Relaxed surfaces of SiAs4Se8 (F-43m)

Miller indices refer to the conventional cell with roughly a = 11.1 Å. A slab's termination, or an adsorbate's site, needn't be the most stable one. Unless it was free, the lattice is the bulk crystal's, which may come from another functional.

A (100) slab with H added as an adsorbate (8 As, 1 H, 16 Se and 2 Si atoms, net moment 1 μB), relaxed in r2SCAN+rVV10 with the first 13 atoms held:
27
Lattice="7.7152 0 0 0 7.7152 0 0 0 21.9893" pbc="T T F"
Se 1.846 0 5.637
Se 5.869 0 5.637
Se 2.003 3.858 5.733
Se 5.712 3.858 5.733
As 3.858 1.998 5.837
As 3.858 5.718 5.837
Si 0 0 6.965
As 2.013 3.858 8.208
As 5.702 3.858 8.208
Se 3.858 1.987 8.261
Se 3.858 5.729 8.261
Se 0 1.846 8.358
Se 0 5.869 8.358
Se 2.083 3.769 11.145
Se 5.811 3.798 11.121
Se 5.929 0.013 11.186
As 0.281 1.688 11.175
Se 1.932 7.646 11.283
As 0.109 5.978 11.369
Si 3.993 3.681 12.383
As 5.699 0.294 13.591
Se 7.652 1.817 13.847
Se 3.803 5.481 13.833
Se 3.941 1.949 13.874
Se 0.02 5.784 13.868
As 1.388 7.647 14.362
H 5.011 5.05 14.556

A (100) slab with H added as an adsorbate (8 As, 1 H, 16 Se and 2 Si atoms), relaxed in r2SCAN+rVV10 with the first 13 atoms held:
27
Lattice="7.7152 0 0 0 7.7152 0 0 0 21.9893" pbc="T T F"
Se 1.846 0 5.637
Se 5.869 0 5.637
Se 2.003 3.858 5.733
Se 5.712 3.858 5.733
As 3.858 1.998 5.837
As 3.858 5.718 5.837
Si 0 0 6.965
As 2.013 3.858 8.208
As 5.702 3.858 8.208
Se 3.858 1.987 8.261
Se 3.858 5.729 8.261
Se 0 1.846 8.358
Se 0 5.869 8.358
Se 5.578 7.703 10.848
Se 1.742 3.85 11.141
Se 5.374 3.821 11.19
As 7.307 5.978 11.222
As 7.226 1.763 11.251
Se 1.505 7.71 11.314
Si 3.497 3.821 12.558
As 1.352 0.025 13.726
Se 7.188 1.758 13.788
Se 7.21 5.893 13.769
As 5.349 7.614 13.856
Se 3.418 2.053 14.008
Se 3.465 5.574 14.035
H 5.401 7.631 15.395

A (100) slab with H added as an adsorbate (8 As, 1 H, 16 Se and 2 Si atoms), relaxed in r2SCAN+rVV10 with the first 13 atoms held:
27
Lattice="7.7152 0 0 0 7.7152 0 0 0 21.9893" pbc="T T F"
Se 1.846 0 5.637
Se 5.869 0 5.637
Se 2.003 3.858 5.733
Se 5.712 3.858 5.733
As 3.858 1.998 5.837
As 3.858 5.718 5.837
Si 0 0 6.965
As 2.013 3.858 8.208
As 5.702 3.858 8.208
Se 3.858 1.987 8.261
Se 3.858 5.729 8.261
Se 0 1.846 8.358
Se 0 5.869 8.358
Se 5.487 7.668 11.022
Se 5.234 3.748 11.191
Se 1.675 3.935 11.152
Se 1.413 0.065 11.364
As 7.016 1.789 11.409
As 7.299 6.016 11.375
Si 3.389 3.759 12.581
As 1.403 0.381 13.763
Se 7.229 5.633 13.813
Se 7.18 1.831 13.863
Se 3.306 1.948 14.002
As 5.285 6.98 14.103
Se 3.463 5.295 14.284
H 5.422 6.932 15.638

A (100) slab with H added as an adsorbate (8 As, 1 H, 16 Se and 2 Si atoms), relaxed in r2SCAN+rVV10 with the first 13 atoms held:
27
Lattice="7.7152 0 0 0 7.7152 0 0 0 21.9893" pbc="T T F"
Se 1.846 0 5.637
Se 5.869 0 5.637
Se 2.003 3.858 5.733
Se 5.712 3.858 5.733
As 3.858 1.998 5.837
As 3.858 5.718 5.837
Si 0 0 6.965
As 2.013 3.858 8.208
As 5.702 3.858 8.208
Se 3.858 1.987 8.261
Se 3.858 5.729 8.261
Se 0 1.846 8.358
Se 0 5.869 8.358
Se 2.014 3.869 11.244
Se 5.628 3.96 11.235
Se 5.492 0.289 11.306
As 0.333 1.938 11.412
As 7.338 5.742 11.423
Se 1.882 7.688 11.374
H 3.932 0.356 11.473
Si 3.823 3.93 12.687
As 5.69 0.586 13.724
Se 7.654 2.028 13.803
Se 7.593 5.762 13.824
As 1.761 7.283 13.773
Se 3.692 5.733 14.069
Se 3.89 2.213 14.184

A (100) slab with H added as an adsorbate (8 As, 1 H, 16 Se and 2 Si atoms), relaxed in r2SCAN+rVV10 with the first 13 atoms held:
27
Lattice="7.7152 0 0 0 7.7152 0 0 0 21.9893" pbc="T T F"
Se 1.846 0 5.637
Se 5.869 0 5.637
Se 2.003 3.858 5.733
Se 5.712 3.858 5.733
As 3.858 1.998 5.837
As 3.858 5.718 5.837
Si 0 0 6.965
As 2.013 3.858 8.208
As 5.702 3.858 8.208
Se 3.858 1.987 8.261
Se 3.858 5.729 8.261
Se 0 1.846 8.358
Se 0 5.869 8.358
As 0.031 1.826 11.137
Se 1.979 3.728 11.119
Se 5.688 3.77 11.138
Se 1.867 7.618 11.199
As 7.67 5.85 11.278
Se 5.809 7.633 11.319
Si 3.836 3.572 12.452
As 1.827 7.685 13.621
As 6.023 0.075 13.724
Se 0.071 1.829 13.742
Se 3.862 5.458 13.843
Se 0.005 5.806 13.757
Se 3.85 1.851 13.889
H 2.968 4.847 14.842

A (100) slab (8 As, 16 Se and 2 Si atoms), relaxed in r2SCAN+rVV10 with the first 13 atoms held:
26
Lattice="7.7152 0 0 0 7.7152 0 0 0 21.9893" pbc="T T F"
Se 1.846 0 5.637
Se 5.869 0 5.637
Se 2.003 3.858 5.733
Se 5.712 3.858 5.733
As 3.858 1.998 5.837
As 3.858 5.718 5.837
Si 0 0 6.965
As 2.013 3.858 8.208
As 5.702 3.858 8.208
Se 3.858 1.987 8.261
Se 3.858 5.729 8.261
Se 0 1.846 8.358
Se 0 5.869 8.358
Se 5.676 3.76 11.191
Se 2.061 3.926 11.193
Se 1.93 0.094 11.359
As 7.383 1.813 11.423
As 0.347 5.871 11.424
Se 5.802 7.589 11.368
Si 3.869 3.845 12.591
As 1.892 0.488 13.755
Se 7.691 1.982 13.829
Se 0.05 5.706 13.83
As 5.848 7.2 13.765
Se 3.779 2.071 14.021
Se 3.964 5.613 14.027

A (100) slab (8 As, 16 Se and 2 Si atoms), relaxed in HSE06+D4 with the first 13 atoms held:
26
Lattice="7.7152 0 0 0 7.7152 0 0 0 21.9893" pbc="T T F"
Se 1.846 0 5.637
Se 5.869 0 5.637
Se 2.003 3.858 5.733
Se 5.712 3.858 5.733
As 3.858 1.998 5.837
As 3.858 5.718 5.837
Si 0 0 6.965
As 2.013 3.858 8.208
As 5.702 3.858 8.208
Se 3.858 1.987 8.261
Se 3.858 5.729 8.261
Se 0 1.846 8.358
Se 0 5.869 8.358
Se 5.684 3.761 11.135
Se 2.04 3.944 11.138
Se 1.903 0.104 11.262
As 7.364 1.82 11.346
As 0.359 5.885 11.348
Se 5.819 7.602 11.262
Si 3.862 3.847 12.504
As 1.882 0.506 13.64
As 5.837 7.198 13.639
Se 7.681 1.971 13.738
Se 0.044 5.74 13.74
Se 3.769 2.06 13.906
Se 3.957 5.635 13.904

A (100) slab with H added as an adsorbate (8 As, 1 H, 16 Se and 2 Si atoms, net moment 1 μB), relaxed in HSE06+D4 with the first 13 atoms held:
27
Lattice="7.7152 0 0 0 7.7152 0 0 0 21.9893" pbc="T T F"
Se 1.846 0 5.637
Se 5.869 0 5.637
Se 2.003 3.858 5.733
Se 5.712 3.858 5.733
As 3.858 1.998 5.837
As 3.858 5.718 5.837
Si 0 0 6.965
As 2.013 3.858 8.208
As 5.702 3.858 8.208
Se 3.858 1.987 8.261
Se 3.858 5.729 8.261
Se 0 1.846 8.358
Se 0 5.869 8.358
Se 5.963 0.001 11.079
Se 5.819 3.931 11.05
Se 2.072 3.962 11.081
As 0.279 6.042 11.077
Se 1.918 0.075 11.169
As 0.12 1.725 11.299
Si 3.992 4.044 12.28
As 5.694 7.408 13.465
Se 3.805 2.244 13.704
Se 3.935 5.794 13.742
Se 7.63 5.915 13.739
Se 0.04 1.927 13.776
As 1.345 0.058 14.334
H 5.081 2.601 14.351

A (100) slab with O added as an adsorbate (8 As, 1 O, 16 Se and 2 Si atoms), relaxed in r2SCAN+rVV10 with the first 13 atoms held:
27
Lattice="7.7152 0 0 0 7.7152 0 0 0 21.9893" pbc="T T F"
Se 1.846 0 5.637
Se 5.869 0 5.637
Se 2.003 3.858 5.733
Se 5.712 3.858 5.733
As 3.858 1.998 5.837
As 3.858 5.718 5.837
Si 0 0 6.965
As 2.013 3.858 8.208
As 5.702 3.858 8.208
Se 3.858 1.987 8.261
Se 3.858 5.729 8.261
Se 0 1.846 8.358
Se 0 5.869 8.358
Se 1.995 3.794 11.182
Se 5.696 3.868 11.185
As 7.568 5.963 11.25
Se 5.738 7.689 11.239
As 0.116 1.89 11.551
Se 1.791 7.662 11.691
Si 3.863 3.795 12.542
As 5.457 7.403 13.623
Se 7.179 5.491 13.714
Se 7.666 1.896 13.949
Se 3.726 5.678 13.904
Se 3.928 2.105 13.974
As 1.701 0.172 14.147
O 0.676 6.446 14.617

A (100) slab with O added as an adsorbate (8 As, 1 O, 16 Se and 2 Si atoms), relaxed in r2SCAN+rVV10 with the first 13 atoms held:
27
Lattice="7.7152 0 0 0 7.7152 0 0 0 21.9893" pbc="T T F"
Se 1.846 0 5.637
Se 5.869 0 5.637
Se 2.003 3.858 5.733
Se 5.712 3.858 5.733
As 3.858 1.998 5.837
As 3.858 5.718 5.837
Si 0 0 6.965
As 2.013 3.858 8.208
As 5.702 3.858 8.208
Se 3.858 1.987 8.261
Se 3.858 5.729 8.261
Se 0 1.846 8.358
Se 0 5.869 8.358
Se 5.669 3.94 11.091
Se 1.96 3.986 11.262
Se 5.652 7.649 11.361
As 7.234 1.847 11.5
As 0.309 5.941 11.506
Se 1.872 0.192 11.758
Si 3.884 3.978 12.502
O 4.113 2.492 13.171
Se 7.469 5.615 13.849
As 5.626 7.195 13.764
Se 7.353 2.048 13.92
As 1.479 0.461 14.115
Se 3.747 5.606 14.063
Se 3.349 1.888 14.708

A (100) slab with S added as an adsorbate (8 As, 1 S, 16 Se and 2 Si atoms), relaxed in r2SCAN+rVV10 with the first 13 atoms held:
27
Lattice="7.7152 0 0 0 7.7152 0 0 0 21.9893" pbc="T T F"
Se 1.846 0 5.637
Se 5.869 0 5.637
Se 2.003 3.858 5.733
Se 5.712 3.858 5.733
As 3.858 1.998 5.837
As 3.858 5.718 5.837
Si 0 0 6.965
As 2.013 3.858 8.208
As 5.702 3.858 8.208
Se 3.858 1.987 8.261
Se 3.858 5.729 8.261
Se 0 1.846 8.358
Se 0 5.869 8.358
Se 2.03 7.518 10.777
As 0.307 1.446 10.869
Se 2.226 3.868 11.135
Se 6.042 0.008 11.231
Se 5.865 3.904 11.151
As 0.309 5.702 11.343
Si 4.074 4.019 12.516
As 5.953 0.498 13.635
Se 0.265 5.806 13.748
As 2.037 7.448 13.766
Se 4.156 2.158 13.905
Se 0.243 1.985 14.016
Se 4.014 5.73 14.02
S 1.072 0.774 15.664

A (100) slab with S added as an adsorbate (8 As, 1 S, 16 Se and 2 Si atoms), relaxed in r2SCAN+rVV10 with the first 13 atoms held:
27
Lattice="7.7152 0 0 0 7.7152 0 0 0 21.9893" pbc="T T F"
Se 1.846 0 5.637
Se 5.869 0 5.637
Se 2.003 3.858 5.733
Se 5.712 3.858 5.733
As 3.858 1.998 5.837
As 3.858 5.718 5.837
Si 0 0 6.965
As 2.013 3.858 8.208
As 5.702 3.858 8.208
Se 3.858 1.987 8.261
Se 3.858 5.729 8.261
Se 0 1.846 8.358
Se 0 5.869 8.358
Se 5.797 0.001 11.026
Se 2.03 3.841 11.025
Se 5.612 3.854 11.245
As 7.642 1.91 11.25
As 7.626 5.814 11.255
Se 1.8 7.709 11.272
Si 3.572 3.833 12.759
As 5.657 0.005 13.426
As 1.688 7.698 13.683
Se 7.643 1.853 13.771
Se 7.639 5.853 13.756
Se 3.946 1.862 13.95
Se 3.929 5.798 13.969
S 2.027 3.857 14.351

A (100) slab with S added as an adsorbate (8 As, 1 S, 16 Se and 2 Si atoms, net moment 0.2 μB), relaxed in r2SCAN+rVV10 with the first 13 atoms held:
27
Lattice="7.7152 0 0 0 7.7152 0 0 0 21.9893" pbc="T T F"
Se 1.846 0 5.637
Se 5.869 0 5.637
Se 2.003 3.858 5.733
Se 5.712 3.858 5.733
As 3.858 1.998 5.837
As 3.858 5.718 5.837
Si 0 0 6.965
As 2.013 3.858 8.208
As 5.702 3.858 8.208
Se 3.858 1.987 8.261
Se 3.858 5.729 8.261
Se 0 1.846 8.358
Se 0 5.869 8.358
Se 5.721 0.057 11.059
Se 2.027 3.845 11.068
Se 1.849 0.07 11.337
As 0.225 1.956 11.279
Se 5.527 3.975 11.307
As 7.244 5.778 11.331
Si 3.478 3.936 12.881
As 5.64 0.193 13.443
As 1.663 7.696 13.724
Se 7.65 1.963 13.77
Se 7.529 5.942 13.82
Se 3.849 5.944 14.011
Se 3.936 1.981 14.052
S 1.912 3.918 14.421

A (100) slab with S added as an adsorbate (8 As, 1 S, 16 Se and 2 Si atoms), relaxed in r2SCAN+rVV10 with the first 13 atoms held:
27
Lattice="7.7152 0 0 0 7.7152 0 0 0 21.9893" pbc="T T F"
Se 1.846 0 5.637
Se 5.869 0 5.637
Se 2.003 3.858 5.733
Se 5.712 3.858 5.733
As 3.858 1.998 5.837
As 3.858 5.718 5.837
Si 0 0 6.965
As 2.013 3.858 8.208
As 5.702 3.858 8.208
Se 3.858 1.987 8.261
Se 3.858 5.729 8.261
Se 0 1.846 8.358
Se 0 5.869 8.358
Se 5.729 3.73 11.15
Se 2.07 3.761 11.224
Se 1.923 0.002 11.326
As 0.217 1.998 11.441
As 7.708 5.958 11.371
Se 5.861 7.61 11.535
Si 3.953 3.564 12.548
As 2.067 0.136 13.745
Se 0.015 5.585 13.774
Se 3.904 1.766 13.947
As 5.722 6.931 13.871
Se 0.114 1.728 14.092
Se 3.934 5.267 14.074
S 0.97 3.049 15.468

A (100) slab with S added as an adsorbate (8 As, 1 S, 16 Se and 2 Si atoms), relaxed in r2SCAN+rVV10 with the first 13 atoms held:
27
Lattice="7.7152 0 0 0 7.7152 0 0 0 21.9893" pbc="T T F"
Se 1.846 0 5.637
Se 5.869 0 5.637
Se 2.003 3.858 5.733
Se 5.712 3.858 5.733
As 3.858 1.998 5.837
As 3.858 5.718 5.837
Si 0 0 6.965
As 2.013 3.858 8.208
As 5.702 3.858 8.208
Se 3.858 1.987 8.261
Se 3.858 5.729 8.261
Se 0 1.846 8.358
Se 0 5.869 8.358
Se 5.736 3.846 11.112
Se 1.968 3.865 11.102
Se 1.985 0.005 11.155
As 7.704 1.825 11.376
As 0.086 5.92 11.369
Se 5.904 7.714 11.718
Si 3.822 3.855 12.421
As 2.471 0.004 13.535
Se 0.286 1.965 13.841
Se 3.969 2.069 13.823
Se 3.986 5.654 13.807
Se 0.317 5.758 13.843
As 6.678 7.71 14.094
S 5.663 7.705 15.871
